Relaxed structures from a DFT study of the bcc Mo(110) / C40 VSi2(0001) junction

They can include metastable forms and reference structures, such as a clean host or a free molecule. Learned potentials proposed many of the starting structures, and made any amorphous part.

The stack (50 Mo, 40 Si and 20 V atoms), relaxed in r2SCAN under constraints:
110
Lattice="4.4928 0 0 0 15.7227 0 0 0 33" pbc="T T F"
Mo 2.246 0 6.5
Mo 0 1.572 6.5
Mo 2.246 3.145 6.5
Mo 0 4.717 6.5
Mo 2.246 6.289 6.5
Mo 0 7.861 6.5
Mo 2.246 9.434 6.5
Mo 0 11.006 6.5
Mo 2.246 12.578 6.5
Mo 0 14.15 6.5
Mo 0 0 8.72
Mo 2.246 1.572 8.72
Mo 0 3.145 8.72
Mo 2.246 4.717 8.72
Mo 0 6.289 8.72
Mo 2.246 7.861 8.72
Mo 0 9.434 8.72
Mo 2.246 11.006 8.72
Mo 0 12.578 8.72
Mo 2.246 14.15 8.72
Mo 2.24 0.002 10.948
Mo 4.475 1.575 10.941
Mo 2.228 3.144 10.945
Mo 4.477 4.715 10.94
Mo 2.243 6.288 10.941
Mo 0.007 7.864 10.942
Mo 2.264 9.437 10.942
Mo 0.018 11.007 10.946
Mo 2.262 12.575 10.943
Mo 0.002 14.147 10.948
Mo 4.492 6.287 13.139
Mo 2.255 7.863 13.139
Mo 2.213 1.568 13.154
Mo 4.446 3.144 13.177
Mo 2.216 4.709 13.159
Mo 0.036 9.442 13.159
Mo 2.293 11.006 13.181
Mo 0.03 12.584 13.16
Mo 2.246 14.157 13.156
Mo 4.484 15.717 13.155
Mo 2.212 0.031 15.329
Mo 2.221 6.271 15.3
Mo 0.038 7.872 15.297
Mo 0.019 14.13 15.337
Mo 4.411 1.581 15.39
Mo 2.196 3.151 15.442
Mo 4.416 4.752 15.445
Mo 2.336 9.394 15.443
Mo 0.051 10.997 15.446
Mo 2.32 12.576 15.403
Si 3.468 0.473 17.582
Si 1.266 1.742 17.565
Si 1.262 4.437 17.578
Si 3.407 5.765 17.582
V 1.127 7.054 17.637
Si 3.34 8.341 17.578
Si 0.996 9.67 17.576
Si 1.014 12.345 17.585
Si 3.311 13.6 17.603
V 3.482 3.089 17.693
V 3.282 11.007 17.703
V 1.144 14.901 17.663
V 0.037 1.153 19.737
Si 2.268 2.475 19.744
Si 0.091 3.764 19.737
V 2.286 5.08 19.735
Si 4.475 6.407 19.734
Si 2.283 7.689 19.733
V 4.474 9.015 19.736
Si 2.178 10.329 19.742
V 2.236 12.94 19.749
Si 4.476 14.27 19.747
Si 2.297 15.548 19.742
Si 0.002 11.617 19.754
Si 0.041 2.479 21.85
V 2.267 1.156 21.854
Si 2.243 3.762 21.852
V 0.018 5.085 21.856
Si 2.282 6.405 21.851
Si 4.481 7.688 21.852
V 2.252 9.008 21.858
Si 0.026 10.329 21.854
Si 2.229 11.614 21.854
V 0.005 12.94 21.857
Si 2.277 14.265 21.854
Si 4.489 15.556 21.853
Si 3.382 0.463 23.967
Si 1.135 1.839 23.967
V 3.382 3.116 23.967
Si 1.135 4.393 23.967
Si 3.382 5.77 23.967
V 1.135 7.047 23.967
Si 3.382 8.324 23.967
Si 1.135 9.701 23.967
V 3.382 10.978 23.967
Si 1.135 12.255 23.967
Si 3.382 13.632 23.967
V 1.135 14.908 23.967
V 0.012 1.151 26.079
Si 2.233 2.476 26.079
Si 0.037 3.757 26.079
V 2.259 5.082 26.079
Si 4.48 6.406 26.079
Si 2.284 7.688 26.079
V 0.012 9.012 26.079
Si 2.233 10.337 26.079
Si 0.037 11.619 26.079
V 2.259 12.943 26.079
Si 4.48 14.268 26.079
Si 2.284 15.549 26.079

The stack (50 Mo, 40 Si and 20 V atoms), relaxed in r2SCAN under constraints:
110
Lattice="4.4928 0 0 0 15.7227 0 0 0 33" pbc="T T F"
Mo 2.246 0 6.5
Mo 0 1.572 6.5
Mo 2.246 3.145 6.5
Mo 0 4.717 6.5
Mo 2.246 6.289 6.5
Mo 0 7.861 6.5
Mo 2.246 9.434 6.5
Mo 0 11.006 6.5
Mo 2.246 12.578 6.5
Mo 0 14.15 6.5
Mo 0 0 8.72
Mo 2.246 1.572 8.72
Mo 0 3.145 8.72
Mo 2.246 4.717 8.72
Mo 0 6.289 8.72
Mo 2.246 7.861 8.72
Mo 0 9.434 8.72
Mo 2.246 11.006 8.72
Mo 0 12.578 8.72
Mo 2.246 14.15 8.72
Mo 2.237 -0.001 10.937
Mo 0.008 1.573 10.939
Mo 2.265 3.149 10.942
Mo 0.025 4.722 10.945
Mo 0.008 7.859 10.945
Mo 4.473 11.004 10.947
Mo 2.222 12.577 10.94
Mo 4.473 14.15 10.941
Mo 2.264 6.293 10.951
Mo 2.236 9.429 10.951
Mo 2.27 1.569 13.14
Mo 0.034 3.146 13.14
Mo 4.446 12.575 13.141
Mo 2.296 4.724 13.157
Mo 0.047 6.287 13.185
Mo 2.263 7.867 13.173
Mo 4.466 9.438 13.167
Mo 2.208 11 13.154
Mo 2.198 14.152 13.163
Mo 4.476 15.716 13.161
Mo 0.013 1.543 15.321
Mo 2.325 3.141 15.294
Mo 4.407 11.047 15.335
Mo 2.142 12.6 15.343
Mo 0.122 4.667 15.415
Mo 2.303 6.276 15.442
Mo 0.043 7.863 15.43
Mo 2.22 9.447 15.384
Mo 4.44 14.15 15.412
Mo 2.21 0.023 15.453
Si 1.31 11.252 17.519
Si 3.564 12.571 17.513
Si 1.148 0.876 17.598
V 3.359 2.174 17.641
Si 1.079 3.459 17.552
Si 3.249 4.791 17.551
Si 3.336 7.421 17.63
Si 1.156 8.649 17.641
Si 3.504 15.277 17.594
V 1.071 6.108 17.712
V 3.48 9.964 17.679
V 1.274 13.917 17.663
V 0.064 0.177 19.735
Si 2.247 1.507 19.735
Si 0.057 2.79 19.727
V 2.253 4.113 19.729
Si 4.455 5.422 19.743
Si 0.117 10.648 19.729
V 2.335 11.966 19.704
Si 0.058 13.287 19.718
Si 2.368 14.578 19.728
Si 2.282 6.707 19.768
V 0.037 8.036 19.77
Si 2.29 9.367 19.758
V 2.299 0.176 21.848
Si 0.07 1.5 21.847
Si 2.269 2.784 21.849
Si 2.286 10.662 21.847
V 0.061 11.977 21.847
Si 2.324 13.293 21.839
Si 0.033 14.573 21.843
V 0.04 4.1 21.858
Si 2.308 5.418 21.855
Si 0.021 6.706 21.857
V 2.293 8.038 21.858
Si 0.075 9.371 21.853
Si 1.173 0.865 23.964
V 3.419 2.142 23.964
Si 1.173 3.419 23.964
Si 3.419 4.796 23.964
V 1.173 6.073 23.964
Si 3.419 7.35 23.964
Si 1.173 8.727 23.964
V 3.419 10.004 23.964
Si 1.173 11.281 23.964
Si 3.419 12.657 23.964
V 1.173 13.934 23.964
Si 3.419 15.211 23.964
V 0.05 0.177 26.076
Si 2.271 1.502 26.076
Si 0.075 2.783 26.076
V 2.296 4.108 26.076
Si 0.025 5.432 26.076
Si 2.322 6.714 26.076
V 0.05 8.038 26.076
Si 2.271 9.363 26.076
Si 0.075 10.644 26.076
V 2.296 11.969 26.076
Si 0.025 13.294 26.076
Si 2.322 14.575 26.076

The stack (50 Mo, 40 Si and 20 V atoms), relaxed in r2SCAN under constraints:
110
Lattice="4.4928 0 0 0 15.7227 0 0 0 33" pbc="T T F"
Mo 2.246 0 6.5
Mo 0 1.572 6.5
Mo 2.246 3.145 6.5
Mo 0 4.717 6.5
Mo 2.246 6.289 6.5
Mo 0 7.861 6.5
Mo 2.246 9.434 6.5
Mo 0 11.006 6.5
Mo 2.246 12.578 6.5
Mo 0 14.15 6.5
Mo 0 0 8.72
Mo 2.246 1.572 8.72
Mo 0 3.145 8.72
Mo 2.246 4.717 8.72
Mo 0 6.289 8.72
Mo 2.246 7.861 8.72
Mo 0 9.434 8.72
Mo 2.246 11.006 8.72
Mo 0 12.578 8.72
Mo 2.246 14.15 8.72
Mo 2.247 0 10.943
Mo 2.22 3.142 10.946
Mo 4.467 4.714 10.942
Mo 2.23 6.289 10.941
Mo 4.492 7.861 10.938
Mo 2.262 9.434 10.941
Mo 0.025 11.008 10.942
Mo 2.273 12.581 10.946
Mo 4.477 1.568 10.952
Mo 0.017 14.155 10.952
Mo 2.197 4.713 13.141
Mo 2.295 11.009 13.141
Mo 0.001 0 13.174
Mo 2.206 1.575 13.176
Mo 4.441 3.137 13.152
Mo 4.45 6.292 13.152
Mo 2.245 7.861 13.165
Mo 0.041 9.431 13.15
Mo 0.052 12.585 13.152
Mo 2.288 14.148 13.177
Mo 4.388 4.728 15.316
Mo 0.104 10.996 15.313
Mo 2.249 0 15.433
Mo 4.442 1.587 15.415
Mo 2.129 3.183 15.363
Mo 2.206 6.298 15.372
Mo 2.284 9.422 15.366
Mo 2.366 12.539 15.368
Mo 0.052 14.135 15.419
Mo 4.491 7.863 15.457
Si 3.539 3.246 17.516
Si 1.258 4.58 17.514
Si 3.244 11.16 17.516
Si 0.957 12.496 17.518
Si 3.404 0.623 17.642
Si 1.182 7.217 17.61
Si 3.32 8.531 17.61
Si 1.088 15.121 17.641
V 1.214 1.94 17.694
V 3.464 5.888 17.655
V 1.037 9.856 17.653
V 3.282 13.803 17.696
Si 2.332 2.626 19.731
V 0.048 3.936 19.709
Si 2.253 5.257 19.717
Si 0.066 6.544 19.734
V 2.25 7.872 19.741
Si 4.434 9.201 19.735
Si 2.247 10.487 19.718
V 4.45 11.808 19.711
Si 2.165 13.118 19.732
V 2.248 0.01 19.769
Si 0.011 1.342 19.761
Si 4.486 14.402 19.762
Si 4.486 2.633 21.848
V 2.261 3.949 21.85
Si 0.03 5.263 21.842
Si 2.231 6.545 21.844
V 0.003 7.872 21.847
Si 2.268 9.199 21.844
Si 4.469 10.481 21.843
Si 0.013 13.111 21.848
V 0.003 0.011 21.855
Si 2.277 1.344 21.852
V 2.238 11.795 21.851
Si 2.222 14.4 21.852
Si 3.373 0.699 23.962
V 1.126 1.976 23.962
Si 3.373 3.253 23.962
Si 1.126 4.63 23.962
V 3.373 5.907 23.962
Si 1.126 7.183 23.962
Si 3.373 8.56 23.962
V 1.126 9.837 23.962
Si 3.373 11.114 23.962
Si 1.126 12.491 23.962
V 3.373 13.768 23.962
Si 1.126 15.045 23.962
V 2.249 0.011 26.074
Si 4.471 1.335 26.074
Si 2.275 2.617 26.074
V 0.003 3.941 26.074
Si 2.224 5.266 26.074
Si 0.028 6.547 26.074
V 2.249 7.872 26.074
Si 4.471 9.196 26.074
Si 2.275 10.478 26.074
V 0.003 11.803 26.074
Si 2.224 13.127 26.074
Si 0.028 14.409 26.074

The stack (50 Mo, 40 Si and 20 V atoms, net moment 8.1 μB), relaxed in r2SCAN under constraints:
110
Lattice="4.4928 0 0 0 15.7227 0 0 0 33" pbc="T T F"
Mo 2.246 0 6.5
Mo 0 1.572 6.5
Mo 2.246 3.145 6.5
Mo 0 4.717 6.5
Mo 2.246 6.289 6.5
Mo 0 7.861 6.5
Mo 2.246 9.434 6.5
Mo 0 11.006 6.5
Mo 2.246 12.578 6.5
Mo 0 14.15 6.5
Mo 0 0 8.72
Mo 2.246 1.572 8.72
Mo 0 3.145 8.72
Mo 2.246 4.717 8.72
Mo 0 6.289 8.72
Mo 2.246 7.861 8.72
Mo 0 9.434 8.72
Mo 2.246 11.006 8.72
Mo 0 12.578 8.72
Mo 2.246 14.15 8.72
Mo 2.237 0 10.937
Mo 0.007 1.573 10.939
Mo 2.265 3.149 10.942
Mo 0.024 4.722 10.945
Mo 0.008 7.86 10.945
Mo 4.472 11.005 10.947
Mo 2.222 12.577 10.94
Mo 4.473 14.15 10.941
Mo 2.264 6.293 10.951
Mo 2.236 9.429 10.951
Mo 2.269 1.57 13.14
Mo 0.033 3.147 13.14
Mo 4.444 12.576 13.141
Mo 2.296 4.725 13.157
Mo 0.046 6.288 13.185
Mo 2.261 7.868 13.174
Mo 4.465 9.439 13.168
Mo 2.207 11.001 13.155
Mo 2.197 14.153 13.162
Mo 4.476 15.717 13.161
Mo 0.012 1.544 15.321
Mo 2.324 3.142 15.294
Mo 4.404 11.049 15.337
Mo 2.14 12.602 15.342
Mo 0.121 4.668 15.415
Mo 2.302 6.278 15.442
Mo 0.041 7.864 15.431
Mo 2.217 9.45 15.386
Mo 4.438 14.151 15.411
Mo 2.21 0.025 15.453
Si 1.313 11.247 17.518
Si 3.563 12.569 17.512
Si 1.146 0.876 17.598
V 3.358 2.173 17.64
Si 1.079 3.458 17.552
Si 3.249 4.79 17.552
Si 3.339 7.416 17.632
Si 1.158 8.643 17.641
Si 3.504 15.276 17.593
V 1.072 6.104 17.711
V 3.482 9.96 17.678
V 1.275 13.916 17.66
V 0.063 0.176 19.734
Si 2.247 1.505 19.731
Si 0.057 2.789 19.723
V 2.253 4.111 19.729
Si 4.455 5.42 19.74
Si 0.118 10.647 19.725
V 2.335 11.964 19.703
Si 0.058 13.284 19.713
Si 2.367 14.576 19.724
Si 2.282 6.705 19.766
V 0.037 8.034 19.77
Si 2.291 9.365 19.755
V 2.298 0.174 21.846
Si 0.07 1.501 21.844
Si 2.269 2.78 21.846
Si 2.285 10.659 21.844
V 0.061 11.976 21.845
Si 2.324 13.294 21.836
Si 0.032 14.57 21.84
V 0.04 4.099 21.856
Si 2.308 5.418 21.853
Si 0.02 6.702 21.854
V 2.293 8.037 21.857
Si 0.075 9.373 21.85
Si 1.173 0.865 23.964
V 3.419 2.142 23.964
Si 1.173 3.419 23.964
Si 3.419 4.796 23.964
V 1.173 6.073 23.964
Si 3.419 7.35 23.964
Si 1.173 8.727 23.964
V 3.419 10.004 23.964
Si 1.173 11.281 23.964
Si 3.419 12.657 23.964
V 1.173 13.934 23.964
Si 3.419 15.211 23.964
V 0.05 0.177 26.076
Si 2.271 1.502 26.076
Si 0.075 2.783 26.076
V 2.296 4.108 26.076
Si 0.025 5.432 26.076
Si 2.322 6.714 26.076
V 0.05 8.038 26.076
Si 2.271 9.363 26.076
Si 0.075 10.644 26.076
V 2.296 11.969 26.076
Si 0.025 13.294 26.076
Si 2.322 14.575 26.076

One of the parted halves (50 Mo atoms), relaxed in r2SCAN with the first 20 atoms held:
50
Lattice="4.4928 0 0 0 15.7227 0 0 0 33" pbc="T T F"
Mo 2.246 0 6.5
Mo 0 1.572 6.5
Mo 2.246 3.145 6.5
Mo 0 4.717 6.5
Mo 2.246 6.289 6.5
Mo 0 7.861 6.5
Mo 2.246 9.434 6.5
Mo 0 11.006 6.5
Mo 2.246 12.578 6.5
Mo 0 14.15 6.5
Mo 0 0 8.72
Mo 2.246 1.572 8.72
Mo 0 3.145 8.72
Mo 2.246 4.717 8.72
Mo 0 6.289 8.72
Mo 2.246 7.861 8.72
Mo 0 9.434 8.72
Mo 2.246 11.006 8.72
Mo 0 12.578 8.72
Mo 2.246 14.15 8.72
Mo 2.246 -0.001 10.941
Mo 0 1.573 10.942
Mo 2.247 3.144 10.942
Mo 0 4.718 10.942
Mo 2.247 6.288 10.942
Mo 0 7.862 10.942
Mo 2.247 9.433 10.942
Mo 0 11.007 10.942
Mo 2.247 12.578 10.942
Mo 0 14.151 10.942
Mo 0 0 13.177
Mo 2.246 1.572 13.178
Mo 0 3.145 13.178
Mo 2.246 4.717 13.178
Mo 0 6.289 13.178
Mo 2.247 7.861 13.178
Mo 0 9.434 13.178
Mo 2.246 11.006 13.178
Mo 0 12.578 13.178
Mo 2.247 14.151 13.178
Mo 2.247 0 15.284
Mo 0 1.572 15.284
Mo 2.247 3.144 15.285
Mo 0 4.716 15.285
Mo 2.247 6.289 15.284
Mo 0 7.862 15.285
Mo 2.247 9.434 15.285
Mo 0.001 11.007 15.285
Mo 2.247 12.578 15.284
Mo 0 14.151 15.284

One of the parted halves (40 Si and 20 V atoms), relaxed in r2SCAN with the first 24 atoms held:
60
Lattice="4.4928 0 0 0 15.7227 0 0 0 33" pbc="T T F"
Si 1.173 0.865 23.964
V 3.419 2.142 23.964
Si 1.173 3.419 23.964
Si 3.419 4.796 23.964
V 1.173 6.073 23.964
Si 3.419 7.35 23.964
Si 1.173 8.727 23.964
V 3.419 10.004 23.964
Si 1.173 11.281 23.964
Si 3.419 12.657 23.964
V 1.173 13.934 23.964
Si 3.419 15.211 23.964
V 0.05 0.177 26.076
Si 2.271 1.502 26.076
Si 0.075 2.783 26.076
V 2.296 4.108 26.076
Si 0.025 5.432 26.076
Si 2.322 6.714 26.076
V 0.05 8.038 26.076
Si 2.271 9.363 26.076
Si 0.075 10.644 26.076
V 2.296 11.969 26.076
Si 0.025 13.294 26.076
Si 2.322 14.575 26.076
Si 1.138 0.796 17.574
Si 1.186 3.491 17.574
Si 3.398 4.722 17.575
Si 3.447 7.415 17.575
Si 1.143 8.648 17.577
Si 1.195 11.357 17.573
Si 3.39 12.578 17.573
Si 3.441 15.286 17.574
V 3.408 2.146 17.701
V 1.175 6.067 17.703
V 3.415 9.999 17.701
V 1.168 13.936 17.703
Si 2.26 1.499 19.726
Si 0.077 2.779 19.727
Si 0.014 5.431 19.728
Si 2.326 6.711 19.727
Si 2.26 9.361 19.727
Si 0.079 10.642 19.726
Si 0.014 13.291 19.726
Si 2.326 14.572 19.727
V 0.048 0.173 19.766
V 2.292 4.105 19.763
V 0.046 8.037 19.767
V 2.292 11.967 19.765
V 2.293 0.175 21.849
V 0.048 4.105 21.849
V 2.295 8.036 21.85
V 0.048 11.967 21.849
Si 0.068 1.503 21.853
Si 2.273 2.776 21.851
Si 2.316 5.434 21.852
Si 0.028 6.707 21.852
Si 0.07 9.366 21.852
Si 2.274 10.638 21.852
Si 2.315 13.296 21.852
Si 0.027 14.568 21.852

One of the parted halves (40 Si and 20 V atoms, net moment 15.2 μB), relaxed in r2SCAN with the first 24 atoms held:
60
Lattice="4.4928 0 0 0 15.7227 0 0 0 33" pbc="T T F"
Si 1.173 0.865 23.964
V 3.419 2.142 23.964
Si 1.173 3.419 23.964
Si 3.419 4.796 23.964
V 1.173 6.073 23.964
Si 3.419 7.35 23.964
Si 1.173 8.727 23.964
V 3.419 10.004 23.964
Si 1.173 11.281 23.964
Si 3.419 12.657 23.964
V 1.173 13.934 23.964
Si 3.419 15.211 23.964
V 0.05 0.177 26.076
Si 2.271 1.502 26.076
Si 0.075 2.783 26.076
V 2.296 4.108 26.076
Si 0.025 5.432 26.076
Si 2.322 6.714 26.076
V 0.05 8.038 26.076
Si 2.271 9.363 26.076
Si 0.075 10.644 26.076
V 2.296 11.969 26.076
Si 0.025 13.294 26.076
Si 2.322 14.575 26.076
Si 1.145 0.805 17.583
Si 1.19 3.476 17.585
Si 3.394 4.736 17.586
Si 3.44 7.407 17.584
Si 1.147 8.666 17.585
Si 1.191 11.338 17.583
Si 3.393 12.597 17.581
Si 3.437 15.269 17.583
V 3.414 2.141 17.665
V 1.17 6.071 17.665
V 3.415 10.002 17.663
V 1.169 13.933 17.661
Si 2.261 1.496 19.73
Si 0.076 2.784 19.73
Si 0.018 5.427 19.731
Si 2.325 6.716 19.731
Si 2.262 9.358 19.73
Si 0.077 10.647 19.73
Si 0.016 13.288 19.728
Si 2.322 14.577 19.729
V 0.045 0.174 19.752
V 2.293 4.106 19.752
V 0.047 8.037 19.753
V 2.294 11.968 19.751
Si 0.071 1.502 21.849
Si 2.272 2.779 21.849
Si 2.317 5.433 21.849
Si 0.025 6.709 21.849
Si 0.071 9.365 21.849
Si 2.272 10.641 21.849
V 0.049 11.968 21.85
Si 2.318 13.295 21.85
Si 0.025 14.571 21.849
V 2.294 0.175 21.85
V 0.048 4.105 21.85
V 2.294 8.037 21.85
